Relaxed structures from a DFT study of gaseous NiF(OH); name: fluoro(hydroxo)nickel

They can include metastable forms and fragments. An ion may have rearranged or come apart. Learned potentials proposed many of the starting structures.

The neutral form of NiF(OH) (1 F, 1 H, 1 Ni and 1 O atoms, triplet), relaxed in ωB97X-D3(BJ):
4
pbc="F F F"
Ni -0.201 0.323 0.478
F -0.423 1.608 1.619
O 0.03 -0.939 -0.663
H 0.594 -0.992 -1.434

The cation of NiF(OH) (1 F, 1 H, 1 Ni and 1 O atoms, charge +1, quartet), relaxed in ωB97X-D3(BJ):
4
pbc="F F F"
Ni -0.195 0.307 0.568
F -0.577 1.622 1.502
O 0.238 -0.889 -0.576
H 0.534 -1.04 -1.494

The anion of NiF(OH) (1 F, 1 H, 1 Ni and 1 O atoms, charge -1, doublet), relaxed in ωB97X-D3(BJ):
4
pbc="F F F"
Ni -0.231 0.341 -0.397
F -1.425 1.406 -1.262
O 1.011 -0.708 0.416
H 0.645 -1.039 1.242
